Relaxed structures: F-43m CuI(110) on I4/mcm SrS2(001)

3 cells of CuI(110) on 2 of SrS2(001), with [001] along [010]; the film is strained by +2.0% and −3.9% in the plane and +0.5% along its normal. The learned potential PET-MAD placed the film on the substrate, for up to three pairs of terminations. DFT then relaxed up to 6 Å on each side of the interface, with the rest of the substrate held and the rest of the film rigid, and the same atoms of each slab alone.

The interface (27 Cu, 27 I, 40 S and 20 Sr atoms), relaxed in r2SCAN+rVV10:
114
Lattice="6.1029 0 0 0 12.2057 0 0 0 50.4" pbc="T T F"
S 2.316 0.745 6.535
S 3.786 5.364 6.534
S 2.316 6.848 6.535
S 3.786 11.467 6.534
Sr 3.056 3.053 8.159
Sr 0.003 6.098 8.15
Sr 3.056 9.156 8.159
Sr 0.003 12.201 8.15
S 0.743 2.308 10.005
S 5.358 3.8 10.012
S 0.743 8.41 10.005
S 5.358 9.903 10.012
S 3.799 0.743 10.11
S 2.304 5.358 10.111
S 3.799 6.846 10.11
S 2.304 11.46 10.111
Sr 0 0 11.979
Sr 3.051 3.051 11.979
Sr 0 6.103 11.979
Sr 3.051 9.154 11.979
S 2.308 0.743 13.888
S 5.359 2.308 13.888
S 0.743 3.795 13.888
S 3.795 5.359 13.888
S 2.308 6.846 13.888
S 5.359 8.411 13.888
S 0.743 9.898 13.888
S 3.795 11.462 13.888
Sr 0 0 15.796
Sr 3.051 3.051 15.796
Sr 0 6.103 15.796
Sr 3.051 9.154 15.796
S 3.795 0.743 17.705
S 0.743 2.308 17.705
S 5.359 3.795 17.705
S 2.308 5.359 17.705
S 3.795 6.846 17.705
S 0.743 8.411 17.705
S 5.359 9.898 17.705
S 2.308 11.462 17.705
Sr 0 0 19.614
Sr 3.051 3.051 19.614
Sr 0 6.103 19.614
Sr 3.051 9.154 19.614
S 2.285 0.699 21.45
S 3.814 5.398 21.482
S 2.24 6.811 21.531
S 3.849 11.491 21.458
S 5.402 2.262 21.574
S 0.698 3.847 21.622
S 5.391 8.366 21.602
S 0.714 9.927 21.561
Sr 3.031 2.976 23.308
Sr 3.062 9.239 23.331
Sr 6.018 6.082 23.641
Sr 0.089 12.182 23.555
S 3.881 0.85 25.013
S 3.597 7.081 25.038
S 2.5 11.493 25.032
S 3.604 4.985 25.183
I 0.655 2.316 26.485
I 0.032 10.123 26.573
Cu 5.062 4.269 26.674
Cu 4.71 7.977 26.699
Cu 5.081 0.329 26.82
I 0.574 6.262 26.976
Cu 1.708 10.245 28.629
I 3.419 0.039 28.798
Cu 1.906 2.128 28.799
I 3.584 4.083 28.903
I 3.395 8.268 28.936
Cu 2.053 6.099 29.105
Cu 4.87 0.057 30.941
I 0.44 2.058 30.931
I 0.428 10.272 30.923
Cu 4.985 4.088 31.047
I 0.38 6.176 31.037
Cu 4.945 8.257 30.994
I 3.458 0.066 33.101
Cu 1.871 2.1 33.102
I 3.458 4.134 33.101
Cu 1.871 6.168 33.102
I 3.458 8.203 33.101
Cu 1.871 10.237 33.102
Cu 4.922 0.065 35.228
I 0.407 2.1 35.228
Cu 4.922 4.134 35.228
I 0.407 6.169 35.228
Cu 4.922 8.203 35.228
I 0.407 10.237 35.228
I 3.458 0.066 37.354
Cu 1.871 2.1 37.355
I 3.458 4.134 37.354
Cu 1.871 6.168 37.355
I 3.458 8.203 37.354
Cu 1.871 10.237 37.355
I 0.279 2.108 39.367
I 0.279 6.176 39.367
I 0.279 10.245 39.367
Cu 4.823 0.072 39.69
Cu 4.823 4.141 39.69
Cu 4.823 8.209 39.69
I 3.159 0.073 41.584
I 3.159 4.141 41.584
I 3.159 8.21 41.584
Cu 1.426 2.102 41.66
Cu 1.426 6.171 41.66
Cu 1.426 10.239 41.66
Cu 5.663 0.082 42.344
Cu 5.663 4.15 42.344
Cu 5.663 8.219 42.344
I 0.132 2.115 43.818
I 0.132 6.184 43.818
I 0.132 10.252 43.818

The strained slab of F-43m CuI(110) alone (27 Cu and 27 I atoms), relaxed in r2SCAN+rVV10:
54
Lattice="6.1029 0 0 0 12.2057 0 0 0 30.24" pbc="T T F"
I 0.132 2.099 6.547
I 0.132 6.169 6.547
I 0.137 10.238 6.546
Cu 5.708 8.207 8.046
Cu 5.714 0.066 8.05
Cu 5.713 4.134 8.051
I 3.177 0.046 8.735
Cu 1.445 2.071 8.699
I 3.171 4.115 8.732
Cu 1.443 6.142 8.701
I 3.174 8.183 8.735
Cu 1.447 10.211 8.7
Cu 4.838 0.055 10.642
Cu 4.841 4.119 10.629
Cu 4.838 8.192 10.639
I 0.293 2.086 10.98
I 0.29 6.159 10.981
I 0.291 10.225 10.979
I 3.481 0.053 12.989
Cu 1.894 2.087 12.99
I 3.481 4.122 12.989
Cu 1.894 6.155 12.99
I 3.481 8.19 12.989
Cu 1.894 10.224 12.99
Cu 4.945 0.053 15.116
I 0.43 2.087 15.116
Cu 4.945 4.121 15.116
I 0.43 6.156 15.116
Cu 4.945 8.19 15.116
I 0.43 10.225 15.116
I 3.481 0.053 17.242
Cu 1.894 2.087 17.243
I 3.481 4.122 17.242
Cu 1.894 6.155 17.243
I 3.481 8.19 17.242
Cu 1.894 10.224 17.243
I 0.302 2.095 19.256
I 0.302 6.163 19.256
I 0.302 10.232 19.256
Cu 4.846 0.06 19.578
Cu 4.846 4.128 19.578
Cu 4.846 8.197 19.578
I 3.182 0.06 21.473
Cu 1.45 2.089 21.549
I 3.182 4.129 21.473
Cu 1.45 6.158 21.549
I 3.182 8.197 21.473
Cu 1.45 10.226 21.549
Cu 5.687 0.069 22.232
Cu 5.687 4.138 22.232
Cu 5.687 8.206 22.232
I 0.155 2.103 23.706
I 0.155 6.171 23.706
I 0.155 10.24 23.706
